Relaxed structures: C2/m NbSb2(001) on Fm-3m TaN(100)

6 cells of NbSb2(001) on 12 of TaN(100), with [010] along [01-5]; the film is strained by +4.2% and −1.5% in the plane and −0.9% along its normal. The learned potential PET-MAD placed the film on the substrate, for up to three pairs of terminations. DFT then relaxed up to 6 Å on each side of the interface, with the rest of the substrate held and the rest of the film rigid, and the same atoms of each slab alone.

The interface (72 N, 24 Nb, 48 Sb and 72 Ta atoms), relaxed in r2SCAN+rVV10:
216
Lattice="6.2063 9.3095 0 -6.2063 9.3095 0 0 0 40.32" pbc="T T F"
N -0.277 3.003 7.148
N -3.381 6.106 7.148
N -0.277 6.106 7.148
N 2.826 6.106 7.148
N -3.381 9.209 7.148
N -0.277 9.209 7.148
N 2.826 9.209 7.148
N 5.929 9.209 7.148
N -3.381 12.312 7.148
N -0.277 12.312 7.148
N 2.826 12.312 7.148
N -0.277 15.415 7.148
Ta -1.831 4.551 7.509
Ta 1.272 4.551 7.509
Ta -4.934 7.654 7.509
Ta -1.831 7.654 7.509
Ta 1.272 7.654 7.509
Ta 4.376 7.654 7.509
Ta -4.934 10.757 7.509
Ta -1.831 10.757 7.509
Ta 1.272 10.757 7.509
Ta 4.376 10.757 7.509
Ta -1.831 13.86 7.509
Ta 1.272 13.86 7.509
Ta -0.238 3.025 9.434
Ta -3.341 6.128 9.434
Ta -0.238 6.128 9.434
Ta 2.865 6.128 9.434
Ta -3.341 9.231 9.434
Ta -0.238 9.231 9.434
Ta 2.865 9.231 9.434
Ta 5.969 9.231 9.434
Ta -3.341 12.334 9.434
Ta -0.238 12.334 9.434
Ta 2.865 12.334 9.434
Ta -0.238 15.437 9.434
N -1.789 4.579 9.685
N 1.314 4.58 9.685
N -4.892 7.683 9.685
N -1.789 7.683 9.685
N 1.314 7.683 9.685
N 4.418 7.683 9.685
N -4.892 10.786 9.685
N -1.789 10.786 9.685
N 1.314 10.786 9.685
N 4.418 10.786 9.685
N -1.789 13.889 9.685
N 1.314 13.889 9.685
N -0.301 3.011 11.689
N -3.404 6.114 11.689
N -0.301 6.114 11.689
N 2.802 6.114 11.689
N -3.404 9.217 11.689
N -0.301 9.217 11.689
N 2.802 9.217 11.689
N 5.905 9.217 11.689
N -3.404 12.32 11.689
N -0.301 12.32 11.689
N 2.802 12.32 11.689
N -0.301 15.423 11.689
Ta -1.844 4.565 11.9
Ta 1.259 4.565 11.9
Ta -4.947 7.668 11.9
Ta -1.844 7.668 11.9
Ta 1.259 7.668 11.9
Ta 4.362 7.668 11.9
Ta -4.947 10.771 11.9
Ta -1.844 10.771 11.9
Ta 1.259 10.771 11.9
Ta 4.362 10.771 11.9
Ta -1.844 13.874 11.9
Ta 1.259 13.874 11.9
Ta -0.038 0.177 13.878
Ta -0.017 3.263 13.883
Ta -3.129 6.362 13.879
Ta -0.031 6.372 13.857
Ta 3.11 6.371 13.863
Ta -3.124 9.474 13.873
Ta -0.023 9.493 13.874
Ta 3.077 9.481 13.885
Ta -3.12 12.576 13.892
Ta -0.023 12.558 13.867
Ta 3.084 12.595 13.869
Ta -0.033 15.697 13.9
N 1.541 4.814 14.136
N -4.685 7.919 14.136
N 1.528 7.913 14.139
N 1.535 11.026 14.149
N -1.575 4.811 14.174
N -1.581 7.922 14.155
N 4.621 7.93 14.187
N -4.684 11.016 14.194
N -1.59 11.018 14.188
N 4.624 11.029 14.191
N -1.568 14.119 14.162
N 1.502 14.127 14.177
N -0.201 6.298 16.056
N -3.136 9.334 16.123
N -0.099 12.427 16.11
N 3.075 12.56 16.129
N -0.012 3.238 16.19
N -3.248 6.341 16.203
N 3.07 6.296 16.195
N -0.032 9.434 16.192
N 6.061 9.448 16.158
N 2.968 9.461 16.174
N -3.183 12.575 16.247
N -0.049 15.67 16.167
Ta 1.398 4.898 16.332
Ta 1.375 7.768 16.322
Ta -1.675 4.772 16.411
Ta -1.613 7.823 16.398
Ta -4.798 7.945 16.35
Ta 4.518 7.913 16.448
Ta -4.689 10.875 16.413
Ta -1.675 10.903 16.428
Ta 1.522 11.081 16.4
Ta -1.505 14.026 16.376
Ta 1.427 13.991 16.404
Ta 4.583 11.02 16.453
Ta -0.23 3.205 18.441
N 1.572 4.739 18.405
Ta -2.999 6.224 18.444
Ta 0.11 6.328 18.397
Ta 3.174 6.463 18.363
N -4.688 7.844 18.413
N 1.489 7.943 18.449
Ta -0.132 9.481 18.436
Ta -3.125 9.618 18.44
Ta -0.096 12.759 18.433
Ta 0.038 0.176 18.477
Ta 3.135 9.301 18.453
N 1.469 10.929 18.509
Ta -3.166 12.455 18.501
Ta 3.011 12.467 18.462
N 1.495 14.234 18.547
N -1.575 14.25 18.52
N -1.542 4.779 18.616
N 4.851 7.827 18.605
N -1.631 7.906 18.568
N -4.771 11.108 18.64
N -1.499 11.103 18.639
N 4.557 10.893 18.685
Ta 0.054 15.709 19.294
Sb 0.905 6.14 21.159
Sb 2.82 8.78 21.22
Sb -2.877 9.944 21.219
Sb -0.171 13.46 21.224
Sb -0.998 3.103 21.323
Sb -4.484 7.329 21.415
Sb -0.206 8.981 21.544
Sb 2.242 11.929 21.511
Sb -3.333 13.197 21.476
Sb 0.363 0.689 21.602
Sb -2.229 5.767 21.663
Sb -1.296 16.343 21.762
Nb -3.734 11.252 23.544
Nb -0.481 6.793 23.589
Nb 1.597 9.837 23.559
Nb -1.569 14.305 23.609
Nb 3.705 12.985 23.663
Nb 0.44 17.503 23.757
Sb 0.273 3.885 24.234
Sb 2.317 6.948 24.235
Sb 4.373 10.062 24.247
Sb -0.831 11.539 24.168
Sb -2.886 8.489 24.261
Sb 1.27 14.669 24.252
Sb -2.089 5.589 25.817
Sb -0.021 8.672 25.789
Sb -5.226 10.2 25.83
Sb 2.03 11.757 25.775
Sb -3.151 13.248 25.784
Sb -1.112 16.334 25.841
Nb -1.364 2.696 26.384
Nb 0.704 5.799 26.384
Nb -4.468 7.351 26.384
Nb 2.773 8.902 26.384
Nb -2.399 10.454 26.384
Nb -0.33 13.557 26.384
Sb 0.403 3.735 28.352
Sb 2.472 6.838 28.352
Sb -2.7 8.39 28.352
Sb 4.541 9.941 28.352
Sb -0.631 11.493 28.352
Sb 1.438 14.596 28.352
Sb -0.529 6.698 28.864
Sb 1.54 9.801 28.864
Sb -3.632 11.353 28.864
Sb 3.609 12.905 28.864
Sb -1.563 14.456 28.864
Sb 0.506 17.559 28.864
Nb -0.821 4.626 30.872
Nb 1.248 7.729 30.872
Nb -3.924 9.281 30.872
Nb 3.317 10.833 30.872
Nb -1.855 12.384 30.872
Nb 0.214 15.487 30.872
Sb -0.02 1.766 31.305
Sb 2.049 4.87 31.305
Sb -3.123 6.421 31.305
Sb 4.117 7.973 31.305
Sb -1.054 9.524 31.305
Sb 1.014 12.627 31.305
Nb 0.362 3.775 33.234
Sb -0.376 6.563 33.211
Nb 2.43 6.878 33.234
Nb -2.741 8.43 33.234
Sb 1.693 9.666 33.211
Nb 4.499 9.981 33.234
Sb -3.479 11.218 33.211
Nb -0.673 11.533 33.234
Sb 3.761 12.77 33.211
Sb -1.411 14.321 33.211
Nb 1.396 14.636 33.234
Sb 0.658 17.424 33.211

The strained slab of C2/m NbSb2(001) alone (24 Nb and 48 Sb atoms), relaxed in r2SCAN+rVV10:
72
Lattice="6.2063 9.3095 0 -6.2063 9.3095 0 0 0 25.6" pbc="T T F"
Sb -1.764 2.702 6.699
Sb 0.307 5.803 6.7
Sb -4.868 7.356 6.699
Sb 2.376 8.91 6.699
Sb -2.796 10.458 6.7
Sb -0.727 13.565 6.7
Sb -2.475 5.437 7.449
Sb -0.405 8.539 7.449
Sb -5.578 10.091 7.449
Sb -3.508 13.194 7.449
Sb 1.661 11.644 7.452
Sb -1.443 16.299 7.452
Nb -0.592 6.409 9.362
Nb 1.477 9.513 9.362
Nb -3.695 11.064 9.362
Nb 3.545 12.616 9.363
Nb -1.626 14.167 9.363
Nb 0.442 17.271 9.363
Sb 0.172 3.564 9.889
Sb 2.241 6.667 9.889
Sb -2.931 8.219 9.889
Sb 4.31 9.771 9.889
Sb -0.862 11.322 9.889
Sb 1.207 14.426 9.889
Sb -2.17 5.249 11.533
Sb -0.101 8.352 11.532
Sb -5.273 9.904 11.533
Sb 1.967 11.456 11.533
Sb -3.205 13.007 11.532
Sb -1.136 16.11 11.533
Nb -1.411 2.408 12.072
Nb 0.657 5.511 12.072
Nb -4.514 7.063 12.072
Nb 2.726 8.614 12.072
Nb -2.446 10.166 12.072
Nb -0.377 13.269 12.072
Sb 0.357 3.447 14.041
Sb 2.425 6.55 14.041
Sb -2.746 8.102 14.041
Sb 4.494 9.653 14.041
Sb -0.678 11.205 14.041
Sb 1.391 14.308 14.041
Sb -0.576 6.41 14.553
Sb 1.493 9.514 14.553
Sb -3.679 11.065 14.553
Sb 3.562 12.617 14.553
Sb -1.61 14.168 14.553
Sb 0.459 17.271 14.553
Nb -0.867 4.338 16.56
Nb 1.201 7.441 16.56
Nb -3.971 8.993 16.56
Nb 3.27 10.545 16.56
Nb -1.902 12.096 16.56
Nb 0.167 15.199 16.56
Sb -0.067 1.478 16.994
Sb 2.002 4.582 16.994
Sb -3.17 6.133 16.994
Sb 4.071 7.685 16.994
Sb -1.101 9.236 16.994
Sb 0.968 12.339 16.994
Nb 0.315 3.487 18.922
Sb -0.423 6.276 18.899
Nb 2.384 6.59 18.922
Nb -2.788 8.142 18.922
Sb 1.646 9.379 18.899
Nb 4.453 9.693 18.922
Sb -3.526 10.93 18.899
Nb -0.719 11.245 18.922
Sb 3.715 12.482 18.899
Sb -1.457 14.033 18.899
Nb 1.349 14.348 18.922
Sb 0.611 17.136 18.899
